Relaxed crystal structures

HBO2 (P21/c), relaxed in r2SCAN+rVV10:
{"group": "P2_1/c", "cell": {"a": 6.716, "b": 8.848, "c": 6.809, "beta": 94.88}, "sites": [["H", "4e", 0.0672, 0.1327, 0.455], ["H", "4e", 0.1248, 0.1322, 0.0036], ["H", "4e", 0.3147, 0.0428, 0.9177], ["B", "4e", 0.1705, 0.6633, 0.9035], ["B", "4e", 0.3293, 0.0434, 0.2335], ["B", "4e", 0.4793, 0.7099, 0.7642], ["O", "4e", 0.0152, 0.7169, 1.0007], ["O", "4e", 0.183, 0.5132, 0.8604], ["O", "4e", 0.219, 0.0449, 0.0225], ["O", "4e", 0.3165, 0.7378, 0.3552], ["O", "4e", 0.3771, 0.1956, 0.2887], ["O", "4e", 0.497, 0.5587, 0.722]]}
